Relaxed crystal structures

Rh2MoO6 (P42/mnm), relaxed in HSE06:
{"group": "P4_2/mnm", "cell": {"a": 4.595, "c": 9.015}, "sites": [["Mo", "2a", 0, 0, 0], ["Rh", "4e", 0, 0, 0.3323], ["O", "4f", 0.3007, 0.3007, 0], ["O", "8j", 0.305, 0.305, 0.3447]]}

NaMoO2 (P-1), relaxed in HSE06:
{"group": "P-1", "cell": {"a": 5.743, "b": 5.844, "c": 5.998, "alpha": 89.47, "beta": 76.09, "gamma": 119.9}, "sites": [["Mo", "2i", 0.2131, 0.2206, -0.0003], ["Mo", "2i", 0.7506, 0.2072, -0.0065], ["Na", "2i", 0.2511, 0.4934, 0.4936], ["Na", "2i", 0.737, -0.0016, 0.5082], ["O", "2i", 0.997, 0.8863, 0.2524], ["O", "2i", 0.5052, 0.8627, 0.2321], ["O", "2i", 0.0092, 0.3882, 0.2094], ["O", "2i", 0.5236, 0.3776, 0.1836]]}

KMo2O4 (P-1), relaxed in HSE06:
{"group": "P-1", "cell": {"a": 5.722, "b": 5.045, "c": 6.834, "alpha": 95.06, "beta": 80.69, "gamma": 87.54}, "sites": [["Mo", "2i", 0.1108, 0.2129, 0.0001], ["Mo", "2i", 0.6679, 0.2346, -0.0057], ["K", "2i", 0.7422, 0.7731, 0.5086], ["O", "2i", 0.0612, 0.9518, 0.2151], ["O", "2i", 0.576, 0.9457, 0.1707], ["O", "2i", 0.8437, 0.4487, 0.1727], ["O", "2i", 0.3447, 0.4369, 0.1505]]}

KMo2O4 (P-1), relaxed in HSE06:
{"group": "P-1", "cell": {"a": 5.742, "b": 4.927, "c": 6.967, "alpha": 98.32, "beta": 78.51, "gamma": 89.74}, "sites": [["Mo", "2i", 0.134, 0.2051, -0.0078], ["Mo", "2i", 0.6227, 0.2069, -0.0089], ["K", "2i", 0.7515, 0.752, 0.501], ["O", "2i", 0.0732, 0.9478, 0.2031], ["O", "2i", 0.5736, 0.9575, 0.209], ["O", "2i", 0.838, 0.4406, 0.1464], ["O", "2i", 0.3367, 0.4473, 0.1572]]}

NaMo2O4 (P-1), relaxed in HSE06:
{"group": "P-1", "cell": {"a": 5.718, "b": 4.9, "c": 6.323, "alpha": 97.8, "beta": 77.09, "gamma": 89.75}, "sites": [["Mo", "2i", 0.1355, 0.2059, -0.0111], ["Mo", "2i", 0.6217, 0.2075, -0.0066], ["Na", "2i", 0.7541, 0.2261, 0.4932], ["O", "2i", 0.0686, 0.9473, 0.224], ["O", "2i", 0.5642, 0.9533, 0.2329], ["O", "2i", 0.834, 0.4368, 0.1655], ["O", "2i", 0.3302, 0.4485, 0.1746]]}

NaMo2O4 (P-1), no spin, relaxed in HSE06:
{"group": "P-1", "cell": {"a": 4.904, "b": 5.717, "c": 6.431, "alpha": 102.89, "beta": 104.08, "gamma": 90.21}, "sites": [["Na", "1a", 0, 0, 0], ["Na", "1e", 0.5, 0.5, 0], ["Mo", "2i", 0.2104, 0.3813, 0.5068], ["Mo", "2i", 0.2114, 0.871, 0.512], ["O", "2i", 0.1626, 0.6815, 0.7348], ["O", "2i", 0.1636, 0.1812, 0.726], ["O", "2i", 0.355, 0.083, 0.3339], ["O", "2i", 0.3617, 0.5829, 0.3266]]}

SrMo2O4 (P-1), relaxed in HSE06:
{"group": "P-1", "cell": {"a": 5.688, "b": 5.037, "c": 6.457, "alpha": 96.82, "beta": 76.63, "gamma": 90.28}, "sites": [["Mo", "2i", 0.1049, 0.2173, -0.0026], ["Mo", "2i", 0.6445, 0.2098, -0.0072], ["Sr", "2i", 0.74, 0.7751, 0.5143], ["O", "2i", 0.0555, 0.9666, 0.2374], ["O", "2i", 0.5741, 0.9419, 0.2193], ["O", "2i", 0.8285, 0.4529, 0.1904], ["O", "2i", 0.3284, 0.438, 0.1632]]}

CaMo2O4 (P-1), relaxed in HSE06:
{"group": "P-1", "cell": {"a": 5.652, "b": 4.994, "c": 6.173, "alpha": 97.3, "beta": 76.37, "gamma": 90.27}, "sites": [["Mo", "2i", 0.1049, 0.2181, -0.0012], ["Mo", "2i", 0.6443, 0.2115, -0.0074], ["Ca", "2i", 0.7407, 0.7861, 0.5139], ["O", "2i", 0.0537, 0.9672, 0.2492], ["O", "2i", 0.5718, 0.9457, 0.231], ["O", "2i", 0.8262, 0.4591, 0.2012], ["O", "2i", 0.3273, 0.4377, 0.1757]]}

LaMo3O6 (P-1), relaxed in HSE06:
{"group": "P-1", "cell": {"a": 16.97, "b": 5.012, "c": 6.214, "alpha": 104.83, "beta": 89.8, "gamma": 90.29}, "sites": [["La", "2i", 0.1292, 0.3018, 0.5055], ["La", "2i", 0.6202, 0.2926, 0.5118], ["Mo", "2i", 0.0343, 0.2143, -0.0082], ["Mo", "2i", 0.3685, 0.2144, -0.0073], ["Mo", "2i", 0.7028, 0.2135, -0.0062], ["Mo", "2i", 0.2148, 0.2085, -0.0105], ["Mo", "2i", 0.5469, 0.207, -0.0073], ["Mo", "2i", 0.8801, 0.2047, -0.0038], ["O", "2i", 0.0404, 0.0133, 0.2425], ["O", "2i", 0.3734, 0.0202, 0.2447], ["O", "2i", 0.7076, 0.0117, 0.245], ["O", "2i", 0.2094, 0.9836, 0.2244], ["O", "2i", 0.5426, 0.9779, 0.2257], ["O", "2i", 0.8763, 0.9806, 0.2294], ["O", "2i", 0.2915, 0.4892, 0.1973], ["O", "2i", 0.6261, 0.4865, 0.1962], ["O", "2i", 0.9604, 0.4862, 0.2002], ["O", "2i", 0.1241, 0.4639, 0.1664], ["O", "2i", 0.457, 0.4693, 0.1734], ["O", "2i", 0.7905, 0.4673, 0.1783]]}

LiMoO2 (P-1), relaxed in HSE06:
{"group": "P-1", "cell": {"a": 5.625, "b": 5.722, "c": 5.463, "alpha": 89.11, "beta": 75.27, "gamma": 119.91}, "sites": [["Mo", "2i", 0.2154, 0.2223, -0.0006], ["Mo", "2i", 0.7504, 0.2096, -0.007], ["Li", "2i", 0.2432, 0.4996, 0.4952], ["Li", "2i", 0.7361, -0.0128, 0.5109], ["O", "2i", 0.9871, 0.8774, 0.2821], ["O", "2i", 0.4952, 0.8575, 0.2633], ["O", "2i", 0.0036, 0.3859, 0.2358], ["O", "2i", 0.5151, 0.3735, 0.2091]]}

LiMoO2 (P-1), relaxed in HSE06:
{"group": "P-1", "cell": {"a": 5.598, "b": 4.985, "c": 5.513, "alpha": 108.87, "beta": 89.92, "gamma": 90.26}, "sites": [["Mo", "2i", 0.1063, 0.2161, -0.0044], ["Mo", "2i", 0.6409, 0.2084, -0.0049], ["Li", "2i", 0.8738, 0.2598, 0.5196], ["Li", "2i", 0.3742, 0.2556, 0.523], ["O", "2i", 0.1222, 0.0324, 0.2803], ["O", "2i", 0.6288, 1.0044, 0.2643], ["O", "2i", 0.8778, 0.5078, 0.2353], ["O", "2i", 0.372, 0.4912, 0.2102]]}

LiMoO2 (F-43m), relaxed in HSE06:
{"group": "F-43m", "cell": {"a": 8.298}, "sites": [["Mo", "16e", 0.6405, 0.6405, 0.6405], ["Li", "16e", 0.1278, 0.1278, 0.1278], ["O", "16e", 0.8854, 0.8854, 0.8854], ["O", "16e", 0.382, 0.382, 0.382]]}

LiMoO2 (P-1), relaxed in HSE06:
{"group": "P-1", "cell": {"a": 5.626, "b": 5.724, "c": 5.472, "alpha": 74.37, "beta": 105.28, "gamma": 119.94}, "sites": [["Mo", "2i", 0.2155, 0.2228, -0.0011], ["Mo", "2i", 0.7463, 0.2091, -0.0063], ["Li", "1b", 0, 0, 0.5], ["Li", "1f", 0.5, 0, 0.5], ["Li", "1g", 0, 0.5, 0.5], ["Li", "1h", 0.5, 0.5, 0.5], ["O", "2i", 0.132, 0.8803, 0.2825], ["O", "2i", 0.6258, 0.8566, 0.2621], ["O", "2i", 0.1232, 0.3873, 0.2356], ["O", "2i", 0.6207, 0.3742, 0.2097]]}
